Relaxed structures from a DFT study of these cases:
- an O vacancy with added N near the interface of amorphous HfO2 on amorphous In3GaZn2O8
- an O vacancy near the interface of amorphous HfO2 on amorphous In3GaZn2O8

They can include metastable forms and reference structures, such as a clean host or a free molecule. Learned potentials proposed many of the starting structures, and made any amorphous part.

A periodic cell (Ga10Hf40In30NO159Zn20, charge +2, net moment 1 μB), relaxed in r2SCAN:
260
Lattice="11 0 0 0 11 0 0 0 26.6804" pbc="T T T"
O 7.903 0.957 0.01
O 4.336 5.716 0.345
In 1.728 9.247 0.262
O 5.067 10.994 0.535
Ga 0.847 4.074 0.74
O 3.466 8.243 0.756
In 9.633 1.823 0.941
O 10.527 5.39 0.933
Zn 5.063 1.87 1.05
O 0.404 7.783 1.144
Zn 6.918 7.398 1.437
O 6.977 5.285 1.459
O 7.446 9.619 1.482
O 8.864 7.321 1.638
In 9.641 9.378 1.804
O 0.566 2.616 1.913
O 0.732 10.194 1.936
In 1.88 0.947 2.006
O 1.934 5.007 2.046
In 4.861 9.486 1.97
In 3.662 6.484 2.122
Zn 7.23 0.407 2.209
In 8.869 5.247 2.331
O 3.56 2.168 2.383
Ga 0.733 6.444 2.406
O 9.248 0.4 2.484
Zn 5.898 4.095 2.474
O 6.351 2.233 2.579
O 9.107 3.183 2.779
O 5.39 7.586 2.785
O 3.164 10.424 2.986
Zn 3.01 3.767 3.31
O 2.123 7.296 3.336
O 4.574 4.997 3.524
O 5.846 10.664 3.544
Zn 4.372 0.911 3.745
O 10.536 5.855 3.683
In 1.597 9.227 3.735
In 10.967 3.449 3.929
O 10.311 9.091 3.922
Zn 7.73 2.374 3.978
O 0.737 1.315 4.194
O 7.916 5.612 4.255
In 10.013 0.154 4.492
In 5.811 6.557 4.653
In 9.275 7.367 4.662
O 1.877 3.756 4.916
O 7.311 8.057 4.933
O 8.068 0.657 4.982
In 6.688 9.923 5.323
O 3.686 1.464 5.419
O 7.116 3.042 5.72
O 9.835 3.703 5.658
O 3.925 6.911 5.783
O 1.894 9.202 5.813
Ga 8.096 4.631 5.858
In 1.683 1.586 6.062
In 2.717 5.237 6.173
O 6.304 5.432 6.347
O 4.787 9.733 6.431
O 10.778 0.221 6.504
O 9.934 7.994 6.543
Ga 3.407 8.467 6.593
Zn 5.522 3.527 6.849
Ga 4.301 0.481 6.853
Zn 0.289 9.318 6.886
In 7.709 1.357 6.997
O 7.553 10.267 7.221
O 1.071 5.65 7.329
O 5.652 1.543 7.476
O 3.822 4.132 7.506
O 8.805 5.384 7.47
In 10.614 4.156 7.603
O 2.705 0.525 7.759
O 0.931 2.489 7.883
Ga 9.126 7.167 7.923
O 9.062 2.405 8.14
Zn 6.397 6.092 8.104
O 2.947 8.17 8.429
In 10.574 0.901 8.478
O 7.496 7.612 8.665
O 6.361 4.055 8.803
O 0.474 9.89 8.835
Zn 1.467 6.653 8.903
In 6.775 9.631 9.025
Zn 2.231 2.15 9.316
O 10.452 7.09 9.253
In 2.701 10.094 9.347
Zn 5.552 1.342 9.479
O 7.355 0.651 9.635
In 4.369 4.454 9.553
O 4.805 10.472 9.555
In 8.142 3.651 9.666
O 5.313 6.41 9.745
O 10.159 4.344 9.766
O 4.09 2.449 9.925
O 2.702 5.636 10.136
Ga 10.939 8.817 10.24
O 9.03 8.977 10.425
O 10.329 1.068 10.501
In 3.709 7.431 10.605
O 2.231 0.593 10.66
Ga 9.878 6.021 10.758
O 1.37 7.759 10.777
O 6.327 9.028 11.024
O 1.629 3.051 11.101
O 8.089 5.376 11.156
In 6.837 7.039 11.16
N 8.889 7.875 11.218
In 8.45 0.696 11.343
O 8.453 2.796 11.617
In 10.617 3.05 11.6
O 3.379 9.206 11.581
Ga 5.009 10.163 11.613
Zn 0.792 0.402 11.911
In 3.543 1.973 11.948
In 2.021 4.886 12.039
O 4.001 4.091 12.098
O 10.952 9.637 12.057
O 5.425 0.92 12.185
O 10.861 5.298 12.155
O 5.158 6.82 12.501
In 1.452 8.336 12.848
Zn 8.088 4.282 12.903
O 8.004 10.64 13.002
O 10.711 1.511 13.123
In 9.177 8.873 13.224
Ga 4.916 5.146 13.256
O 2.515 0.958 13.486
O 2.251 6.459 13.462
O 5.134 9.874 13.641
O 6.395 4.184 13.72
O 1.175 3.877 13.875
O 10.67 7.562 13.875
O 7.672 7.66 13.95
Zn 5.799 8.052 13.971
Hf 6.32 0.417 14.249
O 9.278 4.597 14.365
Hf 0.072 5.634 14.386
Zn 3.337 10.395 14.388
Hf 1.155 2.043 14.692
O 2.264 8.762 14.744
Zn 9.771 0.728 14.782
O 5.179 1.946 15.031
O 4.317 5.299 15.013
O 0.464 10.914 15.338
O 8.048 0.377 15.388
Hf 3.109 6.954 15.434
Zn 8.277 6.741 15.517
O 10.425 2.415 15.686
Hf 5.84 3.905 15.724
O 4.884 7.976 15.667
O 1.498 5.816 15.95
O 5.787 10.768 16.149
O 2.443 2.437 16.191
O 10.002 5.986 16.225
O 7.502 2.786 16.302
O 6.992 5.439 16.339
O 3.061 10.788 16.301
Hf 9.246 3.909 16.411
Hf 1.338 9.737 16.689
Hf 4.327 1.252 16.842
O 7.633 7.957 17.005
Hf 5.791 8.938 17.204
Hf 7.782 0.932 17.33
O 4.716 3.399 17.304
O 2.482 7.838 17.313
O 10.785 8.303 17.374
O 0.08 4.114 17.604
O 9.475 10.695 17.646
Hf 0.611 6.43 17.709
Hf 1.957 3.332 17.906
O 8.6 4.648 18.201
O 5.934 1.28 18.301
O 9.191 2.073 18.278
Hf 7.064 6.027 18.328
Hf 9.018 8.819 18.328
O 5.291 7.387 18.41
O 4.475 9.902 18.521
O 7.209 10.036 18.502
O 1.269 10.677 18.473
O 3.34 1.915 18.655
O 2.157 5.165 18.743
O 0.859 2.136 19.117
Hf 10.456 0.562 19.249
O 5.965 4.83 19.332
Hf 5.231 3.013 19.436
Hf 10.011 3.675 19.45
Hf 3.583 8.149 19.379
O 10.648 5.868 19.518
O 8.322 7.194 19.475
O 1.459 7.708 19.738
O 9.994 9.489 19.991
Hf 5.885 10.699 20.039
Hf 2.487 0.675 20.076
O 6.806 2.437 20.503
O 4.498 1.033 20.712
O 9.803 1.94 20.725
O 8.681 4.512 20.738
Hf 1.504 5.771 20.665
O 3.604 6.58 20.662
O 2.699 9.703 20.727
O 5.068 9.036 20.909
O 0.625 0.182 21.006
O 0.462 3.987 21.045
O 4.28 3.688 21.136
Hf 9.268 6.356 21.15
Hf 0.687 9.072 21.197
O 7.319 10.656 21.386
O 2.288 1.922 21.707
O 0.082 6.978 21.892
Hf 7.471 3.47 22.002
Hf 0.308 2.137 22.088
O 8.006 7.621 22.099
Hf 4.39 5.488 22.213
O 6.402 5.195 22.397
O 2.25 5.63 22.55
Hf 4.138 2.142 22.647
Hf 3.895 9.124 22.593
Hf 8.187 9.534 22.682
O 1.95 8.557 22.823
O 10.203 9.406 22.801
O 4.19 0.021 23.119
O 8.852 5.376 23.1
O 6.177 2.347 23.265
O 8.877 2.609 23.294
O 4.792 7.362 23.285
O 4.027 4.046 23.62
O 0.601 0.662 23.735
O 0.433 3.24 23.819
Hf 7.251 6.582 23.813
Hf 1.347 6.861 23.839
O 7.263 8.641 24.285
O 8.602 10.918 24.287
Hf 9.724 4.191 24.542
O 3.212 1.829 24.561
Hf 7.503 1.71 24.704
Hf 10.502 10.241 24.698
O 6.126 0.179 24.944
O 10.924 5.901 24.916
O 3.728 9.187 24.876
O 5.749 5.783 25.013
O 2.798 6.293 25.069
Hf 4.122 0.109 25.264
Hf 1.178 1.885 25.273
O 0.581 8.493 25.252
O 8.06 3.5 25.527
O 8.389 6.269 25.527
Hf 3.874 4.297 25.591
Hf 4.478 7.369 25.602
Hf 7.281 9.871 26.084
O 10.844 0.556 26.216
O 10.61 3.121 26.201
O 9.293 9.133 26.234
O 5.323 3.127 26.329
O 2.183 3.502 26.292
Zn 6.775 4.697 26.316
Hf 10.033 7.103 26.359
O 2.387 0.306 26.523
O 6.027 8.283 26.585

A periodic cell (Ga10Hf40In30NO159Zn20, charge +1, net moment 2 μB), relaxed in r2SCAN:
260
Lattice="11 0 0 0 11 0 0 0 26.6804" pbc="T T T"
O 4.346 5.742 0.334
In 1.725 9.257 0.262
O 5.068 0.016 0.515
Ga 0.843 4.09 0.743
O 3.471 8.262 0.731
In 9.628 1.842 0.946
O 10.516 5.402 0.92
Zn 5.063 1.884 1.072
O 0.401 7.797 1.134
O 7.001 5.302 1.43
Zn 6.905 7.391 1.421
O 7.421 9.654 1.477
O 8.853 7.341 1.589
In 9.615 9.39 1.791
O 0.578 2.621 1.911
O 0.701 10.224 1.903
In 1.882 0.965 1.978
O 1.941 5.049 1.997
In 4.869 9.506 1.952
In 3.658 6.508 2.115
Zn 7.219 0.429 2.245
In 8.88 5.268 2.339
O 3.567 2.176 2.405
Zn 5.915 4.121 2.449
Ga 0.73 6.458 2.405
O 9.233 0.412 2.47
O 6.41 2.275 2.517
O 9.136 3.203 2.766
O 5.389 7.61 2.764
O 3.138 10.423 2.925
Zn 3.023 3.801 3.306
O 2.113 7.336 3.304
O 4.598 5.021 3.479
O 5.799 10.709 3.531
O 10.511 5.915 3.673
In 1.547 9.255 3.685
Zn 4.27 0.876 3.795
O 10.269 9.094 3.894
Zn 7.739 2.438 3.962
In 10.992 3.41 3.967
O 0.701 1.299 4.24
O 7.891 5.626 4.244
In 9.96 0.144 4.488
In 5.781 6.576 4.656
In 9.249 7.38 4.675
O 1.857 3.925 4.82
O 8.017 0.692 4.939
O 7.291 8.088 4.9
In 6.653 9.945 5.306
O 3.531 1.389 5.452
O 9.799 3.676 5.64
O 7.061 3.102 5.685
O 3.853 6.92 5.676
O 1.869 9.319 5.741
Ga 8.09 4.662 5.86
In 1.568 1.228 6.187
In 2.619 5.281 6.208
O 4.757 9.732 6.323
O 6.316 5.511 6.374
O 10.682 0.082 6.493
Ga 3.37 8.486 6.502
O 9.899 7.963 6.567
Ga 4.279 0.447 6.857
In 7.644 1.418 6.94
Zn 5.498 3.595 6.862
Zn 0.325 9.208 6.923
O 7.484 10.343 7.204
O 5.589 1.584 7.417
O 3.82 4.236 7.5
O 8.831 5.345 7.453
O 1.014 5.578 7.463
In 10.59 4.01 7.632
O 2.764 0.362 7.872
O 0.868 2.293 7.905
Ga 9.133 7.088 7.949
O 9.083 2.339 8.069
Zn 6.345 6.07 8.173
O 2.868 8.112 8.249
In 10.375 0.641 8.523
O 6.332 4.093 8.822
O 7.527 7.545 8.798
O 0.576 9.834 8.798
Zn 1.501 6.745 8.946
In 7.054 9.686 9.099
Zn 2.159 1.941 9.331
O 10.384 7.107 9.33
Zn 5.434 1.305 9.417
In 2.745 9.839 9.47
In 4.29 4.455 9.555
O 4.992 10.373 9.605
O 7.311 1.129 9.677
In 8.02 3.332 9.71
O 10.049 4.233 9.771
O 5.216 6.433 9.815
O 9.1 9.95 9.769
O 4.005 2.433 9.887
O 2.614 5.628 10.228
Ga 10.675 8.899 10.169
O 10.445 1.185 10.502
O 2.318 0.446 10.717
Ga 9.846 5.845 10.742
O 1.377 8.035 10.685
In 6.893 7.027 11.004
In 3.691 7.192 11.115
In 8.56 0.55 11.236
O 1.657 2.936 11.179
O 7.996 5.282 11.177
O 6.672 9.077 11.175
N 9.152 7.5 11.543
In 10.613 3.007 11.598
O 3.562 9.16 11.594
Ga 5.171 10.117 11.59
O 8.49 2.706 11.719
Zn 0.797 0.384 11.861
In 3.568 1.903 11.927
O 10.789 9.668 12.033
O 4.057 4.066 12.081
In 2.032 4.756 12.116
O 5.441 0.892 12.227
O 10.877 5.188 12.165
O 5.357 6.765 12.553
In 1.326 8.338 12.785
Zn 8.039 4.183 12.905
O 8.062 10.758 13.045
O 10.79 1.474 13.146
O 2.555 6.581 13.164
In 9.094 8.909 13.196
Ga 4.965 5.093 13.271
O 2.575 0.966 13.54
O 5.208 9.861 13.676
O 6.389 4.098 13.8
O 10.656 7.492 13.813
O 1.208 3.9 13.958
Zn 5.845 8.044 14.006
O 7.705 7.753 14.125
Hf 6.337 0.445 14.244
Zn 3.37 10.356 14.337
O 9.203 4.556 14.396
Hf 10.96 5.569 14.368
Zn 9.757 0.728 14.718
Hf 1.171 2.003 14.701
O 2.223 8.76 14.654
O 4.292 5.298 14.998
O 5.167 1.939 15.092
O 8.056 0.414 15.417
Hf 3.117 6.997 15.355
O 0.458 10.917 15.368
Zn 8.273 6.728 15.594
O 10.421 2.411 15.668
O 4.872 7.984 15.683
Hf 5.798 3.905 15.783
O 1.461 5.915 15.813
O 2.443 2.373 16.226
O 9.982 5.953 16.231
O 5.821 10.772 16.18
O 3.088 10.722 16.279
O 7.465 2.803 16.366
Hf 9.24 3.86 16.436
O 6.927 5.462 16.382
Hf 1.346 9.736 16.691
Hf 4.317 1.204 16.859
O 7.627 7.953 17.064
Hf 5.799 8.946 17.213
Hf 7.776 0.929 17.342
O 4.631 3.415 17.347
O 2.47 7.834 17.264
O 10.777 8.292 17.374
O 0.13 4.123 17.58
Hf 0.633 6.422 17.654
O 9.471 10.7 17.672
Hf 2.014 3.328 17.913
O 9.228 2.103 18.241
O 8.619 4.669 18.206
O 5.93 1.287 18.318
Hf 7.065 6.035 18.357
O 5.292 7.402 18.433
Hf 9.03 8.822 18.351
O 4.476 9.922 18.523
O 7.212 10.043 18.526
O 1.277 10.682 18.475
O 3.347 1.884 18.677
O 2.175 5.198 18.708
O 0.881 2.154 19.121
Hf 10.475 0.582 19.239
O 5.967 4.824 19.343
Hf 5.226 3.009 19.449
Hf 10.045 3.697 19.435
Hf 3.6 8.167 19.392
O 10.673 5.888 19.498
O 8.333 7.201 19.5
O 1.488 7.737 19.742
O 10.004 9.497 20.006
Hf 5.893 10.717 20.048
Hf 2.491 0.686 20.102
O 6.819 2.443 20.503
Hf 1.523 5.794 20.642
O 4.507 1.052 20.732
O 9.812 1.962 20.705
O 8.704 4.517 20.726
O 3.62 6.585 20.657
O 2.71 9.724 20.745
O 5.071 9.047 20.909
O 0.624 0.199 21.01
O 0.478 4.009 21.036
O 4.273 3.7 21.139
Hf 9.29 6.36 21.148
Hf 0.696 9.085 21.201
O 7.323 10.668 21.395
O 2.288 1.939 21.722
O 0.1 6.992 21.88
Hf 7.489 3.486 21.993
Hf 0.303 2.158 22.088
O 8.027 7.625 22.098
Hf 4.396 5.502 22.218
O 6.41 5.207 22.385
O 2.256 5.644 22.537
Hf 3.901 9.142 22.603
Hf 4.145 2.16 22.655
Hf 8.203 9.538 22.675
O 1.959 8.571 22.829
O 10.219 9.409 22.803
O 4.191 0.041 23.118
O 8.86 5.377 23.084
O 6.188 2.366 23.254
O 8.901 2.617 23.276
O 4.799 7.374 23.276
O 4.034 4.063 23.625
O 0.6 0.683 23.727
O 0.439 3.263 23.816
Hf 7.26 6.593 23.805
Hf 1.352 6.871 23.832
O 7.269 8.654 24.273
O 8.614 10.928 24.263
Hf 9.727 4.212 24.543
O 3.214 1.846 24.561
Hf 7.521 1.713 24.683
Hf 10.509 10.256 24.696
O 6.133 0.194 24.923
O 10.932 5.914 24.91
O 3.743 9.205 24.863
O 5.757 5.798 25.002
O 2.804 6.307 25.057
O 0.584 8.507 25.245
Hf 4.127 0.127 25.262
Hf 1.176 1.903 25.269
O 8.052 3.513 25.496
O 8.404 6.271 25.499
Hf 3.867 4.316 25.598
Hf 4.486 7.384 25.596
Hf 7.282 9.896 26.078
O 10.844 0.577 26.205
O 10.605 3.135 26.199
O 9.289 9.154 26.221
O 5.307 3.148 26.342
O 2.177 3.513 26.288
Zn 6.768 4.694 26.303
Hf 10.032 7.118 26.356
O 2.385 0.317 26.508
O 6.037 8.298 26.567
O 7.922 0.97 26.652

A periodic cell (Ga10Hf40In30NO159Zn20, charge +3, net moment 2 μB), relaxed in r2SCAN:
260
Lattice="11 0 0 0 11 0 0 0 26.6804" pbc="T T T"
In 1.749 9.261 0.246
O 4.386 5.748 0.336
O 5.063 0.043 0.524
Ga 0.883 4.092 0.742
O 3.496 8.279 0.75
In 9.669 1.849 0.938
O 10.568 5.416 0.935
Zn 5.059 1.909 1.055
O 0.454 7.806 1.167
O 7.024 5.335 1.435
Zn 6.949 7.424 1.389
O 7.438 9.653 1.468
O 8.896 7.361 1.611
In 9.634 9.418 1.79
In 1.931 0.98 1.936
O 0.62 2.635 1.931
O 0.727 10.248 1.902
O 1.985 5.057 2.008
In 4.885 9.538 1.956
Zn 7.228 0.461 2.147
In 3.686 6.527 2.099
In 8.914 5.288 2.321
O 3.588 2.208 2.42
Zn 5.91 4.136 2.401
Ga 0.78 6.462 2.425
O 9.251 0.435 2.478
O 6.429 2.301 2.478
O 9.175 3.233 2.757
O 5.42 7.637 2.756
O 3.156 10.456 2.966
Zn 3.036 3.826 3.324
O 2.172 7.318 3.384
O 4.628 5.047 3.499
O 5.822 10.757 3.518
O 10.559 5.913 3.689
In 1.559 9.256 3.651
Zn 4.287 0.916 3.813
Zn 7.779 2.417 3.89
O 10.299 9.124 3.909
In 0.011 3.468 3.969
O 7.952 5.673 4.24
O 0.701 1.374 4.296
In 9.994 0.173 4.501
In 5.904 6.576 4.55
In 9.304 7.407 4.673
O 8.057 0.725 4.944
O 1.889 4.004 4.87
O 7.333 8.123 4.948
In 6.667 9.991 5.28
O 3.588 1.579 5.465
O 7.057 3.123 5.589
O 9.818 3.712 5.653
O 1.808 9.318 5.726
Ga 8.1 4.674 5.842
O 4.055 7.006 5.991
In 1.568 1.328 6.202
In 2.623 5.366 6.237
O 6.296 5.47 6.305
O 4.738 9.874 6.319
Zn 5.371 3.622 6.52
Ga 3.339 8.649 6.497
O 10.695 0.103 6.552
O 9.872 7.929 6.625
Ga 4.314 0.603 6.86
In 7.649 1.51 6.902
Zn 0.281 9.207 6.961
O 7.384 10.481 7.203
O 5.594 1.786 7.456
O 3.994 4.468 7.53
O 8.791 5.337 7.453
O 1.048 5.66 7.543
In 10.581 4.102 7.639
Zn 5.43 6.62 7.587
O 2.752 0.44 7.811
Ga 8.782 7.127 7.84
O 0.849 2.379 7.927
O 9.079 2.419 8.073
O 2.8 8.242 8.236
O 7.065 7.676 8.297
In 10.338 0.672 8.553
O 0.493 9.771 8.899
Zn 1.724 6.753 8.976
In 6.917 9.709 9.036
Zn 2.102 2.082 9.375
In 2.71 9.976 9.397
Zn 5.42 1.371 9.46
O 4.946 6.662 9.488
In 4.448 4.518 9.629
O 9.374 7.33 9.605
O 4.907 10.469 9.622
O 7.275 1.334 9.738
In 8.1 3.355 9.722
O 8.934 10.107 9.724
O 3.985 2.516 9.838
O 10.067 4.396 9.813
O 6.598 4.697 9.923
Ga 10.372 8.916 10.144
O 2.704 5.642 10.293
In 6.866 6.818 10.383
O 10.39 1.221 10.535
O 0.662 7.415 10.63
O 2.262 0.514 10.694
Ga 10.293 6.039 10.7
O 6.476 8.856 10.977
O 1.66 2.956 11.202
In 3.874 7.152 11.225
In 8.474 0.585 11.28
O 3.25 9.079 11.42
Ga 5.082 10.024 11.545
O 8.543 2.787 11.74
In 10.638 3.028 11.658
N 8.513 6.376 11.828
Zn 0.734 0.345 11.853
In 3.574 1.882 11.902
O 10.764 9.572 11.961
O 4.111 4.012 12.077
In 2.114 4.754 12.129
O 5.405 0.819 12.205
O 10.954 5.13 12.218
O 5.537 6.612 12.432
In 1.311 8.233 12.659
O 8.231 5.828 12.881
O 2.669 6.596 13.093
O 8.036 10.739 13.068
O 10.82 1.448 13.217
Zn 8.087 3.703 13.3
Ga 5.079 5.003 13.257
O 2.581 0.928 13.522
O 5.109 9.701 13.478
O 10.687 7.377 13.726
In 9.446 9.14 13.765
O 6.368 3.901 13.881
Zn 5.994 7.972 13.866
O 1.336 3.919 13.973
Hf 6.26 0.324 14.228
Zn 3.336 10.259 14.301
Hf 10.966 5.515 14.398
O 7.816 8.078 14.37
O 9.483 4.108 14.487
Hf 1.285 2.096 14.642
O 2.199 8.685 14.561
Zn 9.738 0.75 14.843
O 4.301 5.222 14.938
O 10.802 10.087 15.147
O 5.192 1.857 15.164
Hf 3.137 6.957 15.283
O 7.934 0.437 15.464
Zn 8.238 6.736 15.643
O 4.916 7.866 15.566
O 1.463 5.879 15.783
O 10.663 2.13 15.853
Hf 5.761 3.855 15.868
O 5.54 10.548 15.991
O 2.757 10.783 16.143
O 2.525 2.408 16.192
O 9.937 5.868 16.177
O 7.502 2.82 16.429
O 6.874 5.453 16.373
Hf 9.369 3.708 16.524
Hf 1.178 9.556 16.631
Hf 4.209 1.059 16.819
O 2.362 7.85 17.161
O 7.601 7.863 17.153
Hf 5.774 8.838 17.152
Hf 7.78 0.956 17.391
O 4.548 3.441 17.411
O 10.68 8.175 17.442
O 0.197 4.107 17.584
Hf 0.627 6.355 17.659
O 9.432 10.681 17.713
Hf 2.106 3.31 17.911
O 5.896 1.233 18.227
O 9.29 2.117 18.218
O 8.674 4.663 18.193
Hf 7.099 5.97 18.363
O 5.213 7.341 18.381
Hf 8.974 8.796 18.414
O 4.424 9.899 18.422
O 7.152 10.013 18.45
O 1.192 10.6 18.399
O 3.346 1.781 18.63
O 2.2 5.194 18.701
O 0.93 2.127 19.119
Hf 10.503 0.555 19.218
Hf 5.226 2.948 19.436
O 6.011 4.751 19.355
Hf 3.605 8.153 19.397
Hf 10.105 3.689 19.478
O 10.697 5.849 19.517
O 8.321 7.156 19.542
O 1.509 7.713 19.728
O 9.984 9.465 20.044
Hf 5.875 10.676 19.997
Hf 2.486 0.656 20.093
O 6.851 2.353 20.439
O 4.513 1.027 20.697
O 9.838 1.952 20.7
O 8.735 4.489 20.741
Hf 1.559 5.782 20.651
O 3.639 6.563 20.663
O 2.704 9.71 20.736
O 5.044 9.012 20.843
O 0.627 0.172 20.994
O 0.528 3.983 21.048
O 4.306 3.666 21.131
Hf 9.311 6.34 21.174
Hf 0.701 9.059 21.198
O 7.308 10.599 21.335
O 2.308 1.901 21.713
Hf 7.485 3.425 21.941
O 0.133 6.977 21.88
Hf 0.326 2.127 22.088
O 8.046 7.62 22.104
Hf 4.437 5.48 22.214
O 6.453 5.174 22.381
O 2.289 5.628 22.546
Hf 4.16 2.134 22.647
Hf 3.909 9.122 22.592
Hf 8.225 9.534 22.655
O 1.976 8.56 22.829
O 10.24 9.396 22.81
O 4.227 0.015 23.103
O 8.912 5.405 23.1
O 6.206 2.33 23.228
O 8.897 2.623 23.261
O 4.825 7.37 23.263
O 4.066 4.042 23.619
O 0.625 0.669 23.722
O 0.454 3.245 23.81
Hf 7.298 6.586 23.807
Hf 1.38 6.854 23.833
O 7.305 8.653 24.266
O 8.631 10.932 24.256
O 3.235 1.823 24.548
Hf 9.754 4.206 24.534
Hf 7.535 1.721 24.683
Hf 10.527 10.251 24.691
O 6.154 0.192 24.933
O 10.966 5.902 24.924
O 3.748 9.194 24.861
O 5.784 5.799 24.993
O 2.835 6.298 25.065
Hf 4.151 0.115 25.254
Hf 1.201 1.902 25.26
O 0.604 8.496 25.253
O 8.087 3.512 25.503
O 8.433 6.289 25.522
Hf 3.898 4.323 25.587
Hf 4.515 7.384 25.585
Hf 7.32 9.888 26.055
O 10.869 0.582 26.199
O 10.645 3.147 26.205
O 9.326 9.159 26.231
O 5.346 3.163 26.33
O 2.219 3.5 26.293
Zn 6.81 4.712 26.301
Hf 10.079 7.119 26.364
O 2.408 0.316 26.507
O 6.056 8.312 26.55
O 7.947 0.967 26.662
